Relaxed structures: R-3 CaSnF6(01-12) on R-3 MgTiO3(0001)

3 cells of CaSnF6(01-12) on 4 of MgTiO3(0001), with [2-1-10] along [1-210]; the film is strained by −1.1% and −2.5% in the plane and +0.1% along its normal. The learned potential PET-MAD placed the film on the substrate, for up to three pairs of terminations. DFT then relaxed up to 6 Å on each side of the interface, with the rest of the substrate held and the rest of the film rigid, and the same atoms of each slab alone.

The interface (15 Ca, 90 F, 32 Mg, 96 O, 15 Sn and 32 Ti atoms), relaxed in r2SCAN+rVV10:
280
Lattice="5.0446 0 0 0 17.475 0 0 0 51.2" pbc="T T F"
Mg 5.042 -0.001 6.811
Mg 2.519 4.367 6.811
Mg 5.042 8.736 6.811
Mg 2.519 13.105 6.811
O 1.862 0.048 7.141
O 4.069 1.589 7.14
O 1.63 2.729 7.143
O 4.384 4.417 7.141
O 1.547 5.957 7.14
O 4.152 7.098 7.143
O 1.862 8.786 7.141
O 4.069 10.326 7.14
O 1.63 11.467 7.143
O 4.384 13.154 7.141
O 1.547 14.695 7.14
O 4.152 15.836 7.143
Ti 5.041 2.912 7.965
Ti 2.519 7.28 7.965
Ti 5.041 11.649 7.965
Ti 2.519 16.018 7.965
Ti 2.519 1.456 8.474
Ti 5.042 5.825 8.474
Ti 2.519 10.193 8.474
Ti 5.042 14.562 8.474
O 0.848 1.59 9.339
O 3.476 2.838 9.338
O 0.72 4.308 9.338
O 3.37 5.959 9.339
O 0.954 7.207 9.338
O 3.242 8.677 9.338
O 0.848 10.328 9.339
O 3.476 11.576 9.338
O 0.72 13.045 9.338
O 3.37 14.697 9.339
O 0.954 15.944 9.338
O 3.242 17.414 9.338
Mg 0 0.001 10.29
Mg 2.522 4.369 10.29
Mg 0 8.738 10.29
Mg 2.522 13.107 10.29
Mg 0 2.913 10.831
Mg 2.522 7.282 10.831
Mg 0 11.651 10.831
Mg 2.522 16.02 10.831
O 1.538 0.084 11.755
O 4.203 1.29 11.755
O 1.826 2.995 11.755
O 4.061 4.453 11.755
O 1.681 5.659 11.755
O 4.348 7.363 11.755
O 1.538 8.821 11.755
O 4.203 10.028 11.755
O 1.826 11.732 11.755
O 4.061 13.19 11.755
O 1.681 14.397 11.755
O 4.348 16.101 11.755
Ti 2.522 1.456 12.557
Ti 0 5.825 12.557
Ti 2.522 10.194 12.557
Ti 0 14.562 12.557
Ti 0 0 13.171
Ti 2.522 4.369 13.171
Ti 0 8.738 13.171
Ti 2.522 13.106 13.171
O 3.364 0.166 13.973
O 0.984 1.372 13.973
O 3.219 2.83 13.973
O 0.842 4.535 13.973
O 3.506 5.741 13.973
O 0.697 7.199 13.973
O 3.364 8.903 13.973
O 0.984 10.11 13.973
O 3.219 11.568 13.973
O 0.842 13.272 13.973
O 3.506 14.479 13.973
O 0.697 15.937 13.973
Mg 0 2.913 14.869
Mg 2.522 7.281 14.869
Mg 0 11.65 14.869
Mg 2.522 16.019 14.869
Mg 2.522 1.456 15.461
Mg 0 5.825 15.461
Mg 2.522 10.194 15.461
Mg 0 14.562 15.461
O 4.348 1.538 16.357
O 1.538 2.996 16.357
O 4.203 4.203 16.357
O 1.826 5.907 16.357
O 4.061 7.365 16.357
O 1.681 8.572 16.357
O 4.348 10.276 16.357
O 1.538 11.734 16.357
O 4.203 12.94 16.357
O 1.826 14.645 16.357
O 4.061 16.103 16.357
O 1.681 17.309 16.357
Ti 0 0 17.159
Ti 2.522 4.369 17.159
Ti 0 8.738 17.159
Ti 2.522 13.106 17.159
Ti 0 2.913 17.773
Ti 2.522 7.281 17.773
Ti 0 11.65 17.773
Ti 2.522 16.019 17.773
O 0.697 1.374 18.575
O 3.364 3.078 18.575
O 0.984 4.285 18.575
O 3.219 5.743 18.575
O 0.842 7.447 18.575
O 3.506 8.654 18.575
O 0.697 10.112 18.575
O 3.364 11.816 18.575
O 0.984 13.022 18.575
O 3.219 14.48 18.575
O 0.842 16.185 18.575
O 3.506 17.391 18.575
Mg 2.517 1.443 19.472
Mg 0.009 5.826 19.48
Mg 2.53 10.2 19.482
Mg 5.041 14.551 19.502
Mg 0.026 8.781 20.032
Mg 2.518 4.359 20.061
Mg 2.513 13.096 20.066
Mg 5.041 17.432 20.066
O 4.055 1.513 20.93
O 1.661 2.753 20.938
O 1.825 0.01 20.983
O 4.338 4.455 20.979
O 4.284 7.19 21.007
O 1.79 8.746 21.004
O 4.055 10.255 20.978
O 1.65 11.466 20.968
O 4.324 13.143 20.985
O 1.558 14.62 20.998
O 4.185 15.825 21.004
O 1.545 5.937 21.088
Ti 0.009 2.819 21.819
Ti 2.68 7.296 21.831
Ti 5.023 11.639 21.873
Ti 2.514 15.978 21.893
Ti 2.54 1.395 22.339
Ti 2.49 10.192 22.336
Ti 0.007 5.684 22.369
Ti 5.029 14.536 22.38
O 0.856 1.577 23.068
O 3.47 2.757 23.141
O 0.638 4.216 23.134
O 3.371 5.95 23.077
O 0.859 10.318 23.141
O 3.15 8.628 23.171
O 3.456 11.491 23.187
O 0.662 13.011 23.169
O 0.966 15.851 23.203
O 3.245 17.408 23.185
O 3.406 14.69 23.251
Mg 2.499 4.327 23.568
Mg 5.03 8.696 23.611
Mg 2.497 13.063 23.713
Mg 0.053 17.45 23.739
O 0.78 6.882 23.836
F 1.963 4.807 25.33
F 1.176 0.228 25.373
F 0.182 8.741 25.498
F 2.148 13.164 25.68
Sn 0.906 6.617 25.858
F 4.443 5.351 25.981
F 2.552 7.69 26.088
F 4.561 11.383 26.253
F 4.632 2.409 26.433
F 3.96 17.198 26.524
F 4.915 14.12 26.656
Ca 2.98 15.263 26.937
Ca 3.714 9.328 26.956
Sn 0.487 0.799 27.106
Ca 3.079 3.97 27.062
Sn 0.882 12.471 27.108
F 1.932 10.82 27.308
F 2.013 1.973 27.534
F 1.664 5.651 27.54
F 5.025 7.485 27.514
F 1.373 16.634 27.77
F 2.128 13.575 28.166
F 4.96 12.317 28.819
F 4.758 1.1 28.88
F 3.992 4.082 29.109
F 3.99 9.67 29.145
F 3.852 15.61 29.054
F 1.567 3.347 30.226
F 2.418 11.811 30.248
F 2.431 0.208 30.292
F 2.459 6.056 30.314
F 1.569 9.121 30.262
F 1.494 15.023 30.383
Ca 0.637 1.379 30.871
Sn 3.159 4.293 30.87
Ca 0.637 7.204 30.871
Sn 3.159 10.118 30.87
Ca 0.637 13.029 30.871
Sn 3.159 15.943 30.87
F 3.912 2.585 31.493
F 4.76 5.268 31.485
F 3.912 8.41 31.493
F 4.76 11.093 31.485
F 3.912 14.235 31.493
F 4.76 16.918 31.485
F 2.364 4.605 32.653
F 2.364 10.43 32.653
F 2.364 16.255 32.653
F 1.434 1.735 32.954
F 1.434 7.56 32.954
F 1.434 13.385 32.954
F 4.088 1.059 34.118
F 4.927 3.749 34.114
F 4.088 6.884 34.118
F 4.927 9.574 34.114
F 4.088 12.709 34.118
F 4.927 15.399 34.114
Sn 0.637 2.042 34.738
Ca 3.159 4.954 34.739
Sn 0.637 7.867 34.738
Ca 3.159 10.778 34.739
Sn 0.637 13.692 34.738
Ca 3.159 16.604 34.739
F 1.39 0.334 35.361
F 2.237 3.017 35.352
F 1.39 6.159 35.361
F 2.237 8.842 35.352
F 1.39 11.984 35.361
F 2.237 14.667 35.352
F 4.887 2.354 36.52
F 4.887 8.179 36.52
F 4.887 14.004 36.52
F 3.956 5.309 36.822
F 3.956 11.134 36.822
F 3.956 16.959 36.822
F 2.405 1.498 37.982
F 1.566 4.634 37.986
F 2.405 7.323 37.982
F 1.566 10.459 37.986
F 2.405 13.148 37.982
F 1.566 16.284 37.986
Ca 0.637 2.703 38.606
Sn 3.159 5.617 38.605
Ca 0.637 8.528 38.606
Sn 3.159 11.442 38.605
Ca 0.637 14.353 38.606
Sn 3.159 17.267 38.605
F 4.754 0.763 39.218
F 3.885 3.891 39.219
F 4.754 6.588 39.218
F 3.885 9.716 39.219
F 4.754 12.413 39.218
F 3.885 15.541 39.219
F 2.325 0.102 40.366
F 2.325 5.927 40.366
F 2.325 11.752 40.366
F 1.299 3.024 40.755
F 1.299 8.849 40.755
F 1.299 14.674 40.755
F 3.998 2.294 41.893
F 4.842 5.074 41.864
F 3.998 8.119 41.893
F 4.842 10.899 41.864
F 3.998 13.944 41.893
F 4.842 16.724 41.864
Ca 3.026 0.394 42.434
Ca 3.026 6.219 42.434
Ca 3.026 12.044 42.434
Sn 0.51 3.341 42.547
Sn 0.51 9.165 42.547
Sn 0.51 14.99 42.547
F 2.141 4.319 43.085
F 2.141 10.144 43.085
F 2.141 15.969 43.085
F 1.306 1.614 43.155
F 1.306 7.439 43.155
F 1.306 13.264 43.155
F 4.69 3.667 44.228
F 4.69 9.492 44.228
F 4.69 15.317 44.228

The strained slab of R-3 CaSnF6(01-12) alone (15 Ca, 90 F and 15 Sn atoms), relaxed in r2SCAN+rVV10:
120
Lattice="5.0446 0 0 0 17.475 0 0 0 33.6" pbc="T T F"
F 1.783 6.181 7.269
F 1.575 16.88 7.731
F 1.933 13.224 7.854
F 4.987 2.033 8.104
F 4.533 11.302 8.29
F 0.113 8.135 8.404
F 4.409 5.358 8.504
F 4.08 16.995 8.721
F 4.678 14.064 8.816
Sn 0.969 6.416 8.981
Sn 0.687 0.489 9.104
Ca 3.534 9.44 9.129
Ca 2.786 15.221 9.072
Ca 3.574 3.428 9.198
Sn 0.749 12.493 9.237
F 2.277 1.641 9.351
F 1.813 10.826 9.426
F 1.742 4.683 9.599
F 2.486 7.55 9.587
F 1.366 16.54 10.273
F 1.943 13.562 10.39
F 4.96 1.348 10.729
F 0.18 6.738 10.768
F 4.821 12.213 10.924
F 4.013 9.623 11.242
F 3.824 15.523 11.168
F 4.063 3.954 11.252
F 1.595 3.228 12.322
F 1.571 9.062 12.347
F 2.401 11.725 12.346
F 2.495 0.186 12.449
F 2.444 5.943 12.369
F 1.464 14.967 12.56
Ca 0.632 1.302 12.979
Sn 3.154 4.215 12.977
Ca 0.632 7.127 12.979
Sn 3.154 10.04 12.977
Ca 0.632 12.951 12.979
Sn 3.154 15.865 12.977
F 3.907 2.507 13.601
F 4.755 5.19 13.592
F 3.907 8.332 13.601
F 4.755 11.015 13.592
F 3.907 14.157 13.601
F 4.755 16.84 13.592
F 2.359 4.527 14.76
F 2.359 10.352 14.76
F 2.359 16.177 14.76
F 1.429 1.657 15.062
F 1.429 7.482 15.062
F 1.429 13.307 15.062
F 4.083 0.982 16.225
F 4.922 3.671 16.222
F 4.083 6.807 16.225
F 4.922 9.496 16.222
F 4.083 12.632 16.225
F 4.922 15.321 16.222
Sn 0.632 1.965 16.845
Ca 3.154 4.876 16.846
Sn 0.632 7.79 16.845
Ca 3.154 10.701 16.846
Sn 0.632 13.615 16.845
Ca 3.154 16.526 16.846
F 1.385 0.257 17.468
F 2.232 2.94 17.46
F 1.385 6.082 17.468
F 2.232 8.765 17.46
F 1.385 11.907 17.468
F 2.232 14.59 17.46
F 4.882 2.277 18.628
F 4.882 8.102 18.628
F 4.882 13.927 18.628
F 3.951 5.232 18.929
F 3.951 11.057 18.929
F 3.951 16.882 18.929
F 2.4 1.421 20.089
F 1.561 4.556 20.093
F 2.4 7.246 20.089
F 1.561 10.381 20.093
F 2.4 13.071 20.089
F 1.561 16.206 20.093
Ca 0.632 2.625 20.714
Sn 3.154 5.539 20.712
Ca 0.632 8.45 20.714
Sn 3.154 11.364 20.712
Ca 0.632 14.275 20.714
Sn 3.154 17.189 20.712
F 4.749 0.686 21.325
F 3.88 3.814 21.327
F 4.749 6.511 21.325
F 3.88 9.639 21.327
F 4.749 12.336 21.325
F 3.88 15.464 21.327
F 2.32 0.024 22.473
F 2.32 5.849 22.473
F 2.32 11.674 22.473
F 1.294 2.946 22.862
F 1.294 8.771 22.862
F 1.294 14.596 22.862
F 3.993 2.217 24
F 4.837 4.997 23.971
F 3.993 8.042 24
F 4.837 10.822 23.971
F 3.993 13.867 24
F 4.837 16.647 23.971
Ca 3.021 0.316 24.542
Ca 3.021 6.141 24.542
Ca 3.021 11.966 24.542
Sn 0.505 3.263 24.655
Sn 0.505 9.088 24.655
Sn 0.505 14.913 24.655
F 2.136 4.242 25.192
F 2.136 10.066 25.192
F 2.136 15.891 25.192
F 1.302 1.536 25.262
F 1.302 7.361 25.262
F 1.302 13.186 25.262
F 4.685 3.59 26.335
F 4.685 9.415 26.335
F 4.685 15.24 26.335
